Relaxed structures: I-42d AgGaSe2(101) on F-43m InP(110)

2 cells of AgGaSe2(101) on 3 of InP(110), with [010] along [001]; the film is strained by +0.0% and −1.6% in the plane and +1.0% along its normal. The learned potential PET-MAD placed the film on the substrate, for up to three pairs of terminations. DFT then relaxed up to 6 Å on each side of the interface, with the rest of the substrate held and the rest of the film rigid, and the same atoms of each slab alone.

The interface (20 Ag, 20 Ga, 33 In, 33 P and 40 Se atoms), relaxed in r2SCAN+rVV10:
146
Lattice="0 5.886 0 -12.4861 0 0 0 0 61.44" pbc="T T F"
P -10.407 4.235 6.638
P -6.245 4.235 6.638
P -2.083 4.235 6.638
In -8.327 5.468 7.299
In -4.165 5.468 7.299
In -0.003 5.468 7.299
In -10.403 2.93 8.858
In -6.24 2.93 8.858
In -2.079 2.93 8.858
P -12.484 1.466 8.958
P -8.322 1.466 8.958
P -4.16 1.466 8.958
P -10.404 4.383 10.992
P -6.242 4.383 10.992
P -2.08 4.383 10.992
In -12.484 5.865 11.052
In -8.322 5.865 11.052
In -4.16 5.865 11.052
P -8.324 1.472 13.098
P -4.162 1.472 13.098
P 0 1.472 13.098
In -10.405 2.943 13.098
In -6.243 2.943 13.098
In -2.081 2.943 13.098
In -8.324 0 15.179
In -4.162 0 15.179
In 0 0 15.179
P -10.405 4.415 15.179
P -6.243 4.415 15.179
P -2.081 4.415 15.179
P -8.324 1.472 17.26
P -4.162 1.472 17.26
P 0 1.472 17.26
In -10.405 2.943 17.26
In -6.243 2.943 17.26
In -2.081 2.943 17.26
In -8.324 0 19.341
In -4.162 0 19.341
In 0 0 19.341
P -10.405 4.415 19.341
P -6.243 4.415 19.341
P -2.081 4.415 19.341
P -8.324 1.472 21.422
P -4.162 1.472 21.422
P 0 1.472 21.422
In -10.405 2.943 21.422
In -6.243 2.943 21.422
In -2.081 2.943 21.422
P -2.079 4.452 23.429
In -12.473 0 23.487
In -8.329 0.01 23.535
P -10.398 4.406 23.526
In -4.188 5.868 23.472
P -6.267 4.381 23.572
P -4.092 1.511 25.49
In -2.007 3.035 25.52
P -0.013 1.442 25.562
In -6.229 2.832 25.646
In -10.481 2.961 25.63
P -8.385 1.49 25.674
In -3.979 5.663 27.305
In -8.313 5.764 27.632
In -0.338 0.11 27.735
P -2.065 4.159 27.738
P -6.197 4.38 27.707
P -10.581 4.568 27.681
Se -10.427 3.186 29.512
Se -4.598 0.935 29.626
Ga -0.147 1.746 29.805
Ga -5.97 4.847 30.028
Se -8.062 0.268 30.396
Se -1.607 3.308 30.927
Ga -9.946 4.883 31.281
Ga -3.555 2.117 31.447
Se -11.615 0.621 31.767
Se -5.527 3.483 31.922
Ag -7.533 1.851 32.496
Ag -1.09 5.157 32.757
Se -3.223 0.677 33.349
Se -9.391 3.631 33.268
Ag -11.4 2.062 33.98
Ag -5.185 5 34.004
Se -7.189 0.546 34.799
Se -0.946 3.489 34.799
Ga -2.784 2.014 35.288
Ga -9.027 4.957 35.288
Se -10.94 0.377 35.953
Se -4.697 3.32 35.953
Ga -6.608 2.014 36.622
Ga -0.365 4.957 36.622
Se -2.202 0.546 37.11
Se -8.445 3.489 37.11
Ag -10.442 2.005 37.953
Ag -4.199 4.948 37.953
Se -6.126 0.724 38.605
Se -12.369 3.667 38.605
Ag -1.812 2.008 39.257
Ag -8.055 4.951 39.257
Se -10.056 0.546 40.102
Se -3.813 3.489 40.102
Ga -5.652 2.014 40.59
Ga -11.895 4.957 40.59
Se -1.321 0.377 41.256
Se -7.564 3.32 41.256
Ga -9.476 2.014 41.925
Ga -3.233 4.957 41.925
Se -5.07 0.546 42.413
Se -11.313 3.489 42.413
Ag -0.823 2.005 43.256
Ag -7.066 4.948 43.256
Se -8.993 0.724 43.908
Se -2.75 3.667 43.908
Ag -4.68 2.008 44.56
Ag -10.923 4.951 44.56
Se -0.438 0.546 45.405
Se -6.681 3.489 45.405
Ga -8.519 2.014 45.894
Ga -2.276 4.957 45.894
Se -4.189 0.377 46.559
Se -10.432 3.32 46.559
Ga -12.343 2.014 47.228
Ga -6.1 4.957 47.228
Se -7.937 0.546 47.716
Se -1.694 3.489 47.716
Ag -3.691 2.005 48.559
Ag -9.934 4.948 48.559
Se -11.861 0.724 49.211
Se -5.618 3.667 49.211
Ag -7.547 2.008 49.863
Ag -1.304 4.951 49.863
Se -3.292 0.551 50.713
Se -9.535 3.494 50.713
Ga -11.364 2.015 51.186
Ga -5.121 4.958 51.186
Se -7.072 0.353 51.842
Se -0.829 3.296 51.842
Ga -2.698 1.942 52.622
Ga -8.941 4.885 52.622
Se -10.929 0.413 52.953
Se -4.686 3.356 52.953
Ag -7.095 2.326 53.504
Ag -0.852 5.269 53.504
Ag -9.854 2.219 54.249
Ag -3.611 5.162 54.249
Se -2.162 1.179 54.808
Se -8.405 4.122 54.808

The strained slab of I-42d AgGaSe2(101) alone (20 Ag, 20 Ga and 40 Se atoms), relaxed in r2SCAN+rVV10:
80
Lattice="0 5.886 0 -12.4861 0 0 0 0 38.4" pbc="T T F"
Se -4.308 0.457 6.585
Se -10.553 3.398 6.583
Se -8.179 0.443 7.395
Se -1.939 3.389 7.394
Ga -12.318 2.368 7.674
Ga -6.071 5.31 7.674
Ga -3.716 2.022 8.276
Ga -9.957 4.963 8.274
Se -11.923 0.416 8.931
Se -5.681 3.36 8.931
Ag -7.769 1.824 9.588
Ag -1.526 4.767 9.588
Se -3.244 0.755 10.304
Se -9.486 3.698 10.304
Ag -11.412 2.03 10.943
Ag -5.169 4.973 10.943
Se -7.189 0.549 11.808
Se -0.946 3.492 11.808
Ga -2.784 2.017 12.296
Ga -9.027 4.96 12.296
Se -10.94 0.38 12.962
Se -4.697 3.323 12.962
Ga -6.608 2.017 13.63
Ga -0.365 4.96 13.63
Se -2.202 0.549 14.119
Se -8.445 3.492 14.119
Ag -10.442 2.008 14.962
Ag -4.199 4.951 14.962
Se -6.126 0.727 15.614
Se -12.369 3.67 15.614
Ag -1.812 2.011 16.266
Ag -8.055 4.954 16.266
Se -10.056 0.549 17.111
Se -3.813 3.492 17.111
Ga -5.652 2.017 17.599
Ga -11.895 4.96 17.599
Se -1.321 0.38 18.265
Se -7.564 3.323 18.265
Ga -9.476 2.017 18.933
Ga -3.233 4.96 18.933
Se -5.07 0.549 19.422
Se -11.313 3.492 19.422
Ag -0.823 2.008 20.265
Ag -7.066 4.951 20.265
Se -8.993 0.727 20.917
Se -2.75 3.67 20.917
Ag -4.68 2.011 21.569
Ag -10.923 4.954 21.569
Se -0.438 0.549 22.414
Se -6.681 3.492 22.414
Ga -8.519 2.017 22.902
Ga -2.276 4.96 22.902
Se -4.189 0.38 23.568
Se -10.432 3.323 23.568
Ga -12.343 2.017 24.236
Ga -6.1 4.96 24.236
Se -7.937 0.549 24.725
Se -1.694 3.492 24.725
Ag -3.691 2.008 25.568
Ag -9.934 4.951 25.568
Se -11.861 0.727 26.22
Se -5.618 3.67 26.22
Ag -7.547 2.011 26.872
Ag -1.304 4.954 26.872
Se -3.292 0.554 27.721
Se -9.535 3.497 27.721
Ga -11.364 2.018 28.194
Ga -5.121 4.961 28.194
Se -7.072 0.356 28.851
Se -0.829 3.299 28.851
Ga -2.698 1.945 29.631
Ga -8.941 4.888 29.631
Se -10.929 0.416 29.961
Se -4.686 3.359 29.961
Ag -7.095 2.329 30.513
Ag -0.852 5.272 30.513
Ag -9.854 2.222 31.258
Ag -3.611 5.165 31.258
Se -2.162 1.182 31.817
Se -8.405 4.125 31.817

The strained slab of I-42d AgGaSe2(101) alone (20 Ag, 20 Ga and 40 Se atoms), relaxed in r2SCAN+rVV10:
80
Lattice="0 5.886 0 -12.4861 0 0 0 0 38.4" pbc="T T F"
Se -1.088 2.351 6.589
Se -7.333 5.293 6.589
Ag -5.896 1.326 7.125
Ag -12.139 4.269 7.125
Ag -8.657 1.212 7.875
Ag -2.413 4.154 7.875
Se -11.051 0.163 8.438
Se -4.808 3.106 8.438
Ga -0.54 1.586 8.763
Ga -6.784 4.529 8.763
Se -2.406 0.229 9.545
Se -8.648 3.171 9.546
Ga -4.356 1.506 10.203
Ga -10.599 4.449 10.203
Se -6.187 0.027 10.674
Se -12.43 2.97 10.674
Ag -8.173 1.518 11.529
Ag -1.931 4.462 11.529
Se -3.861 2.798 12.18
Se -10.104 5.741 12.18
Ag -12.034 1.513 12.831
Ag -5.79 4.456 12.831
Se -1.548 0.033 13.676
Se -7.792 2.976 13.676
Ga -3.387 1.507 14.165
Ga -9.63 4.45 14.165
Se -5.3 0.202 14.83
Se -11.543 3.145 14.83
Ga -7.211 1.507 15.499
Ga -0.968 4.45 15.499
Se -9.048 0.032 15.988
Se -2.805 2.975 15.988
Ag -11.045 1.517 16.83
Ag -4.802 4.46 16.83
Se -6.729 2.798 17.483
Se -0.486 5.741 17.483
Ag -2.415 1.513 18.134
Ag -8.658 4.456 18.134
Se -4.416 0.033 18.979
Se -10.659 2.976 18.979
Ga -6.255 1.507 19.468
Ga -0.012 4.45 19.468
Se -8.167 0.202 20.133
Se -1.924 3.145 20.133
Ga -10.079 1.507 20.802
Ga -3.836 4.45 20.802
Se -11.916 0.032 21.291
Se -5.673 2.975 21.291
Ag -1.426 1.517 22.133
Ag -7.669 4.46 22.133
Se -9.596 2.798 22.786
Se -3.353 5.741 22.786
Ag -5.282 1.513 23.437
Ag -11.525 4.456 23.437
Se -7.284 0.033 24.282
Se -1.04 2.976 24.282
Ga -9.122 1.507 24.771
Ga -2.879 4.45 24.771
Se -11.035 0.202 25.436
Se -4.792 3.145 25.436
Ga -0.46 1.507 26.105
Ga -6.703 4.45 26.105
Se -2.297 0.032 26.594
Se -8.54 2.975 26.594
Ag -4.317 1.493 27.458
Ag -10.56 4.436 27.458
Se 0.001 2.768 28.096
Se -6.242 5.711 28.096
Ag -7.966 1.689 28.809
Ag -1.723 4.632 28.809
Se -10.058 0.169 29.473
Se -3.815 3.111 29.473
Ga -12.027 1.503 30.127
Ga -5.784 4.446 30.127
Ga -3.427 1.157 30.722
Ga -9.67 4.1 30.722
Se -1.32 0.131 30.998
Se -7.563 3.074 30.998
Se -5.189 0.127 31.82
Se -11.432 3.07 31.82
